Relaxed surfaces of Mn3In2Cl8 (R-3m)

Miller indices refer to the conventional cell with roughly a = 7.5 Å, c = 22.0 Å. A slab's termination, or an adsorbate's site, needn't be the most stable one. Unless it was free, the lattice is the bulk crystal's, which may come from another functional.

A (21-31) slab (80 Cl, 20 In and 30 Mn atoms), relaxed in r2SCAN+rVV10+U with the first 56 atoms held:
130
Lattice="17.1334 0 0 7.4661 17.1179 0 0 0 28.1231" pbc="T T F"
In 8.614 8.09 11.766
In 17.181 8.09 11.766
Cl 11.581 7.443 11.91
Cl 20.148 7.443 11.91
Cl 15.378 15.91 12.006
Cl 23.945 15.91 12.006
Mn 9.077 14.803 12.176
Mn 17.644 14.803 12.176
Cl 11.343 13.695 12.347
Cl 19.91 13.695 12.347
Cl 7.674 5.045 12.443
Cl 16.241 5.045 12.443
In 2.074 4.397 12.587
In 10.641 4.397 12.587
Cl 6.238 1.91 13.14
Cl 14.805 1.91 13.14
Cl 10.034 10.441 13.071
Cl 18.6 10.441 13.071
Mn 8.567 0.806 13.385
Mn 17.133 0.806 13.385
Mn 12.3 9.365 13.385
Mn 20.866 9.365 13.385
Cl 9.794 16.82 13.631
Cl 18.361 16.82 13.631
Cl 5.999 8.29 13.7
Cl 14.566 8.29 13.7
In 13.959 14.334 14.184
In 22.525 14.334 14.184
Cl 8.359 13.686 14.328
Cl 16.925 13.686 14.328
Cl 4.689 5.035 14.423
Cl 13.256 5.035 14.423
Mn 6.955 3.928 14.594
Mn 15.522 3.928 14.594
Cl 9.222 2.821 14.765
Cl 17.788 2.821 14.765
Cl 13.018 11.288 14.861
Cl 21.585 11.288 14.861
In 7.419 10.64 15.005
In 15.985 10.64 15.005
Cl 15.378 16.684 15.489
Cl 23.945 16.684 15.489
Cl 11.583 8.154 15.558
Cl 20.149 8.154 15.558
Mn 5.344 7.05 15.803
Mn 13.911 7.05 15.803
Mn 9.077 15.609 15.803
Mn 17.644 15.609 15.803
Cl 7.673 5.946 16.049
Cl 16.239 5.946 16.049
Cl 11.343 14.533 16.118
Cl 19.91 14.533 16.118
In 3.27 3.459 16.601
In 11.837 3.459 16.601
Cl 6.237 2.812 16.745
Cl 14.804 2.812 16.745
Cl 13.828 3.895 6.846
Cl 17.58 1.596 6.9
Mn 15.671 2.625 7.649
Cl 7.04 14.727 7.835
Cl 11.646 6.579 8.318
Cl 3.421 6.707 8.353
Mn 13.782 5.498 8.729
Cl 11.028 12.909 8.694
In 2.62 1.841 8.896
Cl 7.321 4.431 8.878
Mn 8.983 14.077 8.869
In 11.249 1.481 9.146
Cl 16.326 4.506 9.078
Mn 5.436 5.799 9.301
Cl 14.753 1.19 9.416
Cl 18.857 9.951 9.385
Cl 14.588 7.665 9.543
Cl 10.095 9.664 9.532
Cl 5.792 1.049 9.679
In 21.976 15.246 9.741
Cl 6.136 8.049 9.806
Mn 12.238 8.449 9.79
Mn 20.859 8.653 9.864
In 13.077 15.379 10.003
Cl 9.851 16.047 10.046
Cl 18.7 16.142 10.2
Cl 13.181 4.06 10.622
Cl 17.018 12.864 10.738
Cl 4.515 4.144 10.799
Mn 6.789 2.981 10.865
Mn 10.727 11.665 10.936
Cl 8.281 12.781 10.851
Mn 15.452 3.115 11.026
Cl 13.004 10.539 11.146
Mn 19.136 11.742 11.091
Cl 9.154 2.034 11.209
Cl 17.768 2.019 11.238
Cl 21.546 10.691 11.278
Cl 9.723 10.793 16.836
Mn 20.815 10.146 16.945
Cl 18.54 11.247 16.942
Cl 2.698 0.456 17.054
Cl 5.972 9.067 17.241
Cl 10.938 0.402 17.284
Cl 14.464 9.04 17.278
Mn 12.07 9.865 17.353
Mn 10.416 12.932 17.627
In 21.319 16.711 17.6
In 12.809 16.887 17.665
Cl 8.461 14.247 17.897
Cl 16.882 14.273 17.897
Cl 13.353 5.733 18
Cl 4.817 5.786 17.981
Mn 15.655 4.831 18.149
Mn 7.147 4.863 18.166
Mn 19.231 13.259 18.275
Cl 21.584 12.183 18.363
Cl 9.267 3.816 18.566
Cl 12.369 11.993 18.62
Cl 17.551 3.536 18.846
Cl 11.019 8.487 19.09
Cl 19.967 8.899 19.06
In 17.017 9.732 19.193
Mn 17.49 16.292 19.21
Cl 16.525 6.72 19.568
In 8.038 9.484 19.577
Cl 19.662 15.315 19.731
Cl 7.738 6.632 19.821
In 18.964 5.544 20.085
Cl 8.233 0.066 20.206
In 10.493 5.861 20.203
Mn 20.886 10.787 20.305
Cl 18.841 12.028 20.498
Cl 5.565 10.156 21.505

A (21-34) slab (80 Cl, 20 In and 30 Mn atoms), relaxed in r2SCAN+rVV10+U with the first 44 atoms held:
130
Lattice="17.1334 0 0 6.4449 18.5727 0 0 0 25.482" pbc="T T F"
Cl 12.683 14.922 10.722
Cl 21.25 14.922 10.722
In 5.297 1.135 10.912
In 13.863 1.135 10.912
Cl 7.1 13.173 11.363
Cl 15.666 13.173 11.363
Cl 3.877 3.769 11.451
Cl 12.444 3.769 11.451
Mn 6.445 15.6 11.627
Mn 15.012 15.6 11.627
Cl 11.134 8.859 11.802
Cl 19.701 8.859 11.802
Cl 14.357 18.027 11.89
Cl 22.924 18.027 11.89
In 9.715 11.492 12.341
In 18.282 11.492 12.341
Cl 8.773 16.278 12.532
Cl 17.34 16.278 12.532
Cl 5.552 7.05 12.61
Cl 14.119 7.05 12.61
Mn 1.611 0.184 12.741
Mn 10.178 0.184 12.741
Mn 4.834 9.47 12.741
Mn 13.4 9.47 12.741
Cl 12.682 11.89 12.872
Cl 21.249 11.89 12.872
Cl 9.461 2.662 12.95
Cl 18.028 2.662 12.95
In 8.519 7.448 13.141
In 17.086 7.448 13.141
Cl 3.877 0.914 13.592
Cl 12.444 0.914 13.592
Cl 7.1 10.082 13.68
Cl 15.666 10.082 13.68
Mn 3.222 3.341 13.855
Mn 11.789 3.341 13.855
Cl 5.79 15.172 14.031
Cl 14.357 15.172 14.031
Cl 2.568 5.768 14.119
Cl 11.134 5.768 14.119
In 12.937 17.806 14.57
In 21.504 17.806 14.57
Cl 5.551 4.019 14.76
Cl 14.118 4.019 14.76
Cl 8.092 6.069 7.039
Cl 16.84 5.638 7.131
Cl 10.995 14.993 7.373
Cl 19.595 15.025 7.369
In 18.719 17.607 7.421
In 9.94 17.519 7.495
Cl 5.419 13.107 8.077
Cl 13.998 13.137 8.07
Cl 21.325 17.843 8.239
Cl 2.658 3.913 8.273
Cl 10.601 4.06 8.253
Cl 12.274 7.387 8.342
Cl 12.571 17.857 8.33
Mn 13.169 15.491 8.403
Mn 21.785 15.472 8.4
Mn 18.63 6.341 8.454
Mn 10.003 6.625 8.533
Cl 18.12 8.753 8.539
Mn 7.97 4.324 8.597
Cl 3.9 7.121 8.62
In 8.287 13.343 8.561
In 16.857 13.441 8.557
Cl 9.265 8.91 8.9
In 5.04 4.711 9.111
Cl 7.097 15.965 9.16
Cl 15.594 16.023 9.154
In 15.154 5.216 9.333
Mn 11.618 9.428 9.48
Mn 20.237 9.384 9.503
Cl 7.998 2.223 9.58
Cl 16.384 2.665 9.575
Cl 11.155 11.821 9.572
Cl 19.704 11.78 9.579
Cl 5.466 9.983 10.236
Cl 14.038 9.992 10.262
Cl 2.326 0.75 10.36
Cl 10.94 0.664 10.36
Mn 1.438 3.115 10.451
Mn 10.252 3.052 10.539
Mn 13.409 12.448 10.49
Mn 4.821 12.453 10.5
Cl 8.886 5.56 10.585
Cl 17.963 5.611 10.7
Cl 17.404 13.331 14.783
Cl 9.346 13.379 14.897
Mn 7.983 15.887 14.943
Mn 4.826 6.493 14.992
Mn 13.413 6.488 14.982
Mn 16.796 15.826 15.032
Cl 15.908 18.191 15.122
Cl 7.296 18.275 15.122
Cl 4.197 8.949 15.221
Cl 12.768 8.958 15.245
Cl 7.08 7.118 15.909
Cl 15.663 7.161 15.903
Cl 18.983 16.276 15.907
Cl 10.24 16.715 15.902
Mn 6.619 9.51 16.002
Mn 15.13 9.557 15.979
In 20.21 13.726 16.15
Cl 2.641 2.918 16.329
Cl 11.137 2.977 16.322
In 13.191 14.228 16.369
Cl 8.975 10.026 16.577
In 18.512 5.499 16.926
In 9.946 5.599 16.922
Cl 17.246 10.189 16.944
Cl 14.332 11.819 16.861
Mn 8.235 12.31 16.948
Mn 10.264 14.614 16.886
Mn 16.735 12.6 17.028
Mn 5.066 3.451 17.08
Mn 13.582 3.469 17.082
Cl 5.966 11.55 17.144
Cl 5.663 1.085 17.153
Cl 14.04 1.098 17.246
Cl 7.636 14.883 17.23
Cl 15.573 15.027 17.21
Cl 4.237 5.805 17.412
Cl 12.815 5.834 17.405
In 8.295 1.422 17.987
In 16.646 1.335 18.063
Cl 7.241 3.949 18.108
Cl 15.771 3.916 18.114
Cl 10.143 12.869 18.442
Cl 18.526 13.305 18.35

A (10-11) slab (32 Cl, 8 In and 12 Mn atoms), relaxed in r2SCAN+rVV10+U with the first 24 atoms held:
52
Lattice="7.4304 0 0 0 15.4384 0 0 0 27.9583" pbc="T T F"
Cl 1.784 3.444 11.57
Cl 5.646 3.444 11.57
Cl 1.931 11.163 11.57
Cl 5.499 11.163 11.57
In 0 5.878 11.938
In 3.715 13.597 11.938
Cl 0 0.992 13.352
Cl 3.715 1.061 13.42
Cl 3.715 8.711 13.352
Cl 0 8.781 13.42
Mn 1.858 2.682 13.979
Mn 5.573 2.682 13.979
Mn 1.858 10.401 13.979
Mn 5.573 10.401 13.979
Cl 0 4.303 14.538
Cl 3.715 12.022 14.538
Cl 3.715 4.372 14.607
Cl 0 12.091 14.607
In 0 7.205 16.02
In 3.715 14.925 16.02
Cl 1.931 1.92 16.388
Cl 5.499 1.92 16.388
Cl 1.784 9.639 16.388
Cl 5.646 9.639 16.388
Cl 0 14.927 6.994
Cl 3.715 14.535 7.408
Cl 3.715 2.411 7.806
Mn 1.94 0.74 7.961
Mn 5.49 0.74 7.961
Cl 0 2.46 8.471
In 3.715 5.838 9.453
In 0 13.077 9.514
Cl 1.996 7.916 10.1
Cl 5.435 7.916 10.1
Cl 1.708 15.432 10.297
Cl 5.723 15.432 10.297
Mn 0 1.822 10.93
Mn 3.715 9.377 10.995
Mn 3.715 3.706 16.963
Mn 0 11.261 17.028
Cl 1.708 13.091 17.66
Cl 5.723 13.091 17.66
Cl 1.995 5.166 17.86
Cl 5.435 5.166 17.86
In 0 0.009 18.442
In 3.715 7.241 18.51
Cl 0 10.626 19.489
Mn 1.94 12.347 19.997
Mn 5.49 12.347 19.997
Cl 3.715 10.677 20.154
Cl 3.715 13.992 20.546
Cl 0 13.599 20.964

A (20-25) slab (32 Cl, 8 In and 12 Mn atoms), relaxed in r2SCAN+rVV10+U with the first 26 atoms held:
52
Lattice="7.4304 0 0 -3.7152 18.302 0 0 0 22.9482" pbc="T T F"
In 0 7.975 9.777
Cl 1.784 1.982 10.088
Cl 5.646 1.982 10.088
Cl 3.715 14.636 10.149
Mn 0 3.771 10.171
Cl 3.715 11.119 10.151
Cl 0 11.207 10.192
Mn -1.858 12.922 10.171
Mn 1.858 12.922 10.171
Cl 0 14.724 10.19
Cl 1.784 5.56 10.253
Cl 5.646 5.56 10.253
In 3.715 17.869 10.564
In 3.715 0.71 12.384
Cl -1.784 13.018 12.696
Cl 1.784 13.018 12.696
Cl 0 3.854 12.758
Cl 3.715 3.942 12.799
Mn 1.858 5.656 12.778
Mn 5.573 5.656 12.778
Cl 0 7.371 12.757
Cl 3.715 7.459 12.798
Mn 0 14.807 12.778
Cl -1.784 16.596 12.86
Cl 1.784 16.596 12.86
In 0 10.603 13.171
Cl 3.715 3.246 6.821
Cl 0 0.277 7.232
In 3.715 14.881 7.179
Cl 1.995 9.131 7.42
Cl 5.435 9.131 7.42
In 3.715 6.936 7.501
Mn 1.938 1.783 7.645
Mn 5.492 1.783 7.645
Cl 0 3.588 7.6
Cl -1.978 12.712 7.618
Cl 1.978 12.712 7.618
Cl 3.715 0.04 7.737
Mn 3.715 10.81 7.731
Cl 0 0.238 15.211
Mn 3.715 7.767 15.217
Cl 1.978 5.866 15.331
Cl 5.452 5.866 15.331
Cl 0 14.992 15.348
Mn -1.939 16.797 15.303
Mn 1.939 16.797 15.303
Cl 1.995 9.446 15.531
Cl 5.435 9.446 15.531
In 3.715 11.639 15.452
Cl 3.715 0.001 15.714
In 3.715 3.697 15.769
Cl 3.715 15.333 16.127

A (11-26) slab (64 Cl, 16 In and 24 Mn atoms), relaxed in r2SCAN+rVV10+U with the first 42 atoms held:
104
Lattice="12.8699 0 0 -4.29 20.9949 0 0 0 25.9128" pbc="T T F"
Mn 1.072 1.293 11.156
Mn 7.507 1.293 11.156
Mn -1.072 11.791 11.156
Mn 5.362 11.791 11.156
Cl 0 9.452 11.443
Cl 4.29 19.95 11.443
Cl 6.35 9.486 11.476
Cl -2.23 19.983 11.476
Cl 3.175 2.335 12.096
Cl 7.465 12.833 12.096
Cl 9.61 2.231 12.2
Cl 1.03 12.729 12.2
In 2.145 5.177 12.419
In 6.435 15.675 12.419
In 10.725 5.277 12.518
Mn 2.145 10.476 12.468
In 2.145 15.774 12.518
Mn 6.435 20.973 12.468
Cl 3.26 8.223 12.737
Cl 7.55 18.72 12.737
Cl 9.695 8.119 12.841
Cl 1.115 18.616 12.841
Cl 0 1.002 13.494
Cl 6.52 0.968 13.46
Cl -2.06 11.466 13.46
Cl 4.29 11.499 13.494
Mn -1.072 9.161 13.781
Mn 5.362 9.161 13.781
Mn -3.217 19.658 13.781
Mn 3.217 19.658 13.781
Cl 6.435 6.823 14.067
Cl -0.085 6.856 14.101
Cl -2.145 17.32 14.067
Cl 4.205 17.354 14.101
Cl 1.03 10.203 14.721
Cl 5.32 20.7 14.721
Cl 7.465 10.099 14.825
Cl -1.115 20.596 14.825
In 4.29 2.647 15.143
Mn 8.58 7.846 15.093
In 8.58 13.144 15.143
Mn 0 18.344 15.093
Cl -0.661 3.67 7.163
Cl 3.629 14.168 7.163
In 10.813 1.193 7.468
In 2.233 11.691 7.468
Cl 5.575 3.367 7.804
Cl 9.865 13.865 7.804
Mn 1.041 3.694 8.707
Cl 6.68 6.623 8.685
Mn 5.331 14.191 8.707
Cl -1.9 17.121 8.685
Cl 2.179 1.54 8.832
Cl 6.469 12.038 8.832
Cl 8.555 1.978 8.921
Cl -0.025 12.476 8.921
Mn 7.44 4.302 9.077
Mn -1.14 14.799 9.077
Cl 2.956 4.924 9.397
Cl 7.246 15.422 9.397
In 9.005 7.983 9.587
In 0.425 18.481 9.587
Cl 9.626 5.19 9.707
Cl 1.046 15.688 9.707
Mn 4.391 2.712 9.84
Mn 8.681 13.209 9.84
In 4.362 7.948 9.858
In 8.652 18.445 9.858
Cl 5.484 0.538 10.046
Cl 9.774 11.035 10.046
Cl 11.813 0.339 10.17
Cl 3.233 10.837 10.17
Cl -0.016 3.557 10.879
Cl 4.274 14.055 10.879
Cl 6.347 3.735 11.229
Cl -2.233 14.233 11.229
In 8.621 2.691 15.122
In 0.041 13.189 15.122
Cl 3.321 5.531 15.222
Cl 7.611 16.028 15.222
Cl 9.824 5.607 15.551
Cl 1.244 16.104 15.551
Cl 4.339 8.75 16.083
Cl 10.744 8.905 16.106
Cl 8.629 19.247 16.083
Cl 2.164 19.402 16.106
Cl 6.408 4.071 16.377
Mn -0.998 6.695 16.358
Cl -2.172 14.568 16.377
Mn 3.292 17.192 16.358
Mn 5.578 6.425 16.48
Mn -3.002 16.922 16.48
Cl 0.164 4.696 17.182
In 2.504 10.4 17.221
Cl 4.454 15.194 17.182
In 6.794 20.897 17.221
Mn 2.19 5.984 17.291
Cl 7.547 7.502 17.328
Mn 6.48 16.481 17.291
Cl -1.033 18 17.328
Cl 0.875 7.98 17.603
Cl 5.165 18.478 17.603
Cl 4.161 6.052 18.542
Cl 8.451 16.549 18.542
